Relaxed structures: LiIrSe2

Biaxial strain was applied to LiIrSe2 in the (11-20) plane. Positive strain is tensile. Indices refer to the conventional cell of the ordered crystal (R-3m). The atoms and the rest of the lattice relaxed, so that the only stress is the imposed one.

LiIrSe2 (R-3m), relaxed in WC (GPAW):
{"group": "R-3m", "cell": {"a": 3.773, "c": 17.824}, "sites": [["Ir", "3b", 0, 0, 0.5], ["Li", "3a", 0, 0, 0], ["Se", "6c", 0, 0, 0.2361]]}

LiIrSe2 (R-3m), relaxed in LDA (SIESTA):
{"group": "R-3m", "cell": {"a": 3.748, "c": 17.322}, "sites": [["Ir", "3b", 0, 0, 0.5], ["Li", "3a", 0, 0, 0], ["Se", "6c", 0, 0, 0.2389]]}

LiIrSe2 (R-3m), -3% biaxial strain in the (11-20) plane, relaxed in r2SCAN (our DFT code):
{"group": "C2/m", "cell": {"a": 6.329, "b": 3.836, "c": 6.252, "beta": 109.72}, "sites": [["Ir", "2d", 0, 0.5, 0.5], ["Li", "2a", 0, 0, 0], ["Se", "4i", 0.2336, 0, 0.7156]]}

LiIrSe2 (R-3m), -3% biaxial strain in the (11-20) plane, relaxed in PBEsol (our DFT code):
{"group": "C2/m", "cell": {"a": 6.331, "b": 3.841, "c": 6.114, "beta": 110.19}, "sites": [["Ir", "2d", 0, 0.5, 0.5], ["Li", "2a", 0, 0, 0], ["Se", "4i", 0.2334, 0, 0.7152]]}

LiIrSe2 (R-3m), -3% biaxial strain in the (11-20) plane, relaxed in WC (GPAW):
{"group": "C2/m", "cell": {"a": 6.339, "b": 3.847, "c": 6.138, "beta": 110.14}, "sites": [["Ir", "2d", 0, 0.5, 0.5], ["Li", "2a", 0, 0, 0], ["Se", "4i", 0.2334, 0, 0.715]]}

LiIrSe2 (R-3m), -3% biaxial strain in the (11-20) plane, relaxed in LDA (SIESTA):
{"group": "C2/m", "cell": {"a": 6.297, "b": 3.829, "c": 5.981, "beta": 110.54}, "sites": [["Ir", "2d", 0, 0.5, 0.5], ["Li", "2a", 0, 0, 0], ["Se", "4i", 0.2357, 0, 0.7232]]}

LiIrSe2 (R-3m), -1.5% biaxial strain in the (11-20) plane, relaxed in r2SCAN (our DFT code):
{"group": "C2/m", "cell": {"a": 6.427, "b": 3.801, "c": 6.348, "beta": 109.72}, "sites": [["Ir", "2d", 0, 0.5, 0.5], ["Li", "2a", 0, 0, 0], ["Se", "4i", 0.235, 0, 0.7123]]}

LiIrSe2 (R-3m), -1.5% biaxial strain in the (11-20) plane, relaxed in PBEsol (our DFT code):
{"group": "C2/m", "cell": {"a": 6.428, "b": 3.804, "c": 6.209, "beta": 110.19}, "sites": [["Ir", "2d", 0, 0.5, 0.5], ["Li", "2a", 0, 0, 0], ["Se", "4i", 0.2348, 0, 0.7118]]}

LiIrSe2 (R-3m), -1.5% biaxial strain in the (11-20) plane, relaxed in WC (GPAW):
{"group": "C2/m", "cell": {"a": 6.437, "b": 3.81, "c": 6.233, "beta": 110.14}, "sites": [["Ir", "2d", 0, 0.5, 0.5], ["Li", "2a", 0, 0, 0], ["Se", "4i", 0.2348, 0, 0.7117]]}

LiIrSe2 (R-3m), -1.5% biaxial strain in the (11-20) plane, relaxed in LDA (SIESTA):
{"group": "C2/m", "cell": {"a": 6.394, "b": 3.788, "c": 6.074, "beta": 110.54}, "sites": [["Ir", "2d", 0, 0.5, 0.5], ["Li", "2a", 0, 0, 0], ["Se", "4i", 0.2373, 0, 0.7199]]}

LiIrSe2 (R-3m), +1.5% biaxial strain in the (11-20) plane, relaxed in r2SCAN (our DFT code):
{"group": "C2/m", "cell": {"a": 6.623, "b": 3.735, "c": 6.542, "beta": 109.72}, "sites": [["Ir", "2d", 0, 0.5, 0.5], ["Li", "2a", 0, 0, 0], ["Se", "4i", 0.2376, 0, 0.7059]]}

LiIrSe2 (R-3m), +1.5% biaxial strain in the (11-20) plane, relaxed in PBEsol (our DFT code):
{"group": "C2/m", "cell": {"a": 6.624, "b": 3.733, "c": 6.398, "beta": 110.19}, "sites": [["Ir", "2d", 0, 0.5, 0.5], ["Li", "2a", 0, 0, 0], ["Se", "4i", 0.2375, 0, 0.7051]]}

LiIrSe2 (R-3m), +1.5% biaxial strain in the (11-20) plane, relaxed in WC (GPAW):
{"group": "C2/m", "cell": {"a": 6.634, "b": 3.738, "c": 6.423, "beta": 110.14}, "sites": [["Ir", "2d", 0, 0.5, 0.5], ["Li", "2a", 0, 0, 0], ["Se", "4i", 0.2374, 0, 0.7052]]}

LiIrSe2 (R-3m), +1.5% biaxial strain in the (11-20) plane, relaxed in LDA (SIESTA):
{"group": "C2/m", "cell": {"a": 6.589, "b": 3.709, "c": 6.259, "beta": 110.54}, "sites": [["Ir", "2d", 0, 0.5, 0.5], ["Li", "2a", 0, 0, 0], ["Se", "4i", 0.2404, 0, 0.7132]]}

LiIrSe2 (R-3m), +3% biaxial strain in the (11-20) plane, relaxed in r2SCAN (our DFT code):
{"group": "C2/m", "cell": {"a": 6.72, "b": 3.704, "c": 6.638, "beta": 109.72}, "sites": [["Ir", "2d", 0, 0.5, 0.5], ["Li", "2a", 0, 0, 0], ["Se", "4i", 0.2387, 0, 0.7027]]}

LiIrSe2 (R-3m), +3% biaxial strain in the (11-20) plane, relaxed in PBEsol (our DFT code):
{"group": "C2/m", "cell": {"a": 6.722, "b": 3.698, "c": 6.492, "beta": 110.19}, "sites": [["Ir", "2d", 0, 0.5, 0.5], ["Li", "2a", 0, 0, 0], ["Se", "4i", 0.2387, 0, 0.702]]}

LiIrSe2 (R-3m), +3% biaxial strain in the (11-20) plane, relaxed in WC (GPAW):
{"group": "C2/m", "cell": {"a": 6.732, "b": 3.703, "c": 6.518, "beta": 110.14}, "sites": [["Ir", "2d", 0, 0.5, 0.5], ["Li", "2a", 0, 0, 0], ["Se", "4i", 0.2387, 0, 0.702]]}

LiIrSe2 (R-3m), +3% biaxial strain in the (11-20) plane, relaxed in LDA (SIESTA):
{"group": "C2/m", "cell": {"a": 6.686, "b": 3.672, "c": 6.351, "beta": 110.54}, "sites": [["Ir", "2d", 0, 0.5, 0.5], ["Li", "2a", 0, 0, 0], ["Se", "4i", 0.2417, 0, 0.7098]]}

LiIrSe2 (R-3m), +3% biaxial strain in the (11-20) plane, other dimensions held, relaxed in r2SCAN (our DFT code):
{"group": "C2/m", "cell": {"a": 6.72, "b": 3.767, "c": 6.638, "beta": 109.72}, "sites": [["Ir", "2d", 0, 0.5, 0.5], ["Li", "2a", 0, 0, 0], ["Se", "4i", 0.2362, 0, 0.7005]]}

LiIrSe2 (R-3m), +3% biaxial strain in the (11-20) plane, other dimensions held, relaxed in PBEsol (our DFT code):
{"group": "C2/m", "cell": {"a": 6.722, "b": 3.768, "c": 6.492, "beta": 110.19}, "sites": [["Ir", "2d", 0, 0.5, 0.5], ["Li", "2a", 0, 0, 0], ["Se", "4i", 0.2358, 0, 0.6991]]}

LiIrSe2 (R-3m), +3% biaxial strain in the (11-20) plane, other dimensions held, relaxed in WC (GPAW):
{"group": "C2/m", "cell": {"a": 6.732, "b": 3.773, "c": 6.518, "beta": 110.14}, "sites": [["Ir", "2d", 0, 0.5, 0.5], ["Li", "2a", 0, 0, 0], ["Se", "4i", 0.2358, 0, 0.6992]]}

LiIrSe2 (R-3m), +3% biaxial strain in the (11-20) plane, other dimensions held, relaxed in LDA (SIESTA):
{"group": "C2/m", "cell": {"a": 6.686, "b": 3.748, "c": 6.351, "beta": 110.54}, "sites": [["Ir", "2d", 0, 0.5, 0.5], ["Li", "2a", 0, 0, 0], ["Se", "4i", 0.2384, 0, 0.7065]]}
